Relaxed surfaces of TePbLi2O6 (R3)

Miller indices refer to the conventional cell with roughly a = 5.3 Å, c = 14.4 Å. A slab's termination, or an adsorbate's site, needn't be the most stable one. Unless it was free, the lattice is the bulk crystal's, which may come from another functional.

A (0001) slab (6 Li, 18 O, 3 Pb and 3 Te atoms), relaxed in r2SCAN+rVV10 with the first 10 atoms held:
30
Lattice="5.3353 0 0 -2.6676 4.6205 0 0 0 27.4984" pbc="T T F"
Li 0 3.08 11.872
O 1.707 0.208 12.602
O 4.302 1.375 12.602
O 1.994 3.038 12.602
Te 2.668 1.54 13.582
Pb 0 0 14.03
O 3.373 0.192 14.83
O 1.147 1.604 14.83
O 3.483 2.825 14.83
Li 0 3.08 15.627
Li 0 0 7.548
O -0.87 1.713 7.92
O 1.619 3.01 7.92
O -0.749 4.517 7.92
Te 0 3.08 8.939
Pb 2.668 1.54 9.165
O 0.759 1.739 10.14
O -1.541 3.093 10.14
O 0.782 4.409 10.14
Li 0 0 10.907
Li 2.668 1.54 16.496
O -0.703 1.456 17.337
O 1.759 3.284 17.337
O -1.056 4.501 17.337
Te 0 0 18.387
Pb 0 3.08 18.63
O 3.773 0.029 19.559
O 0.806 1.339 19.559
O 3.424 3.253 19.559
Li 2.668 1.54 19.925
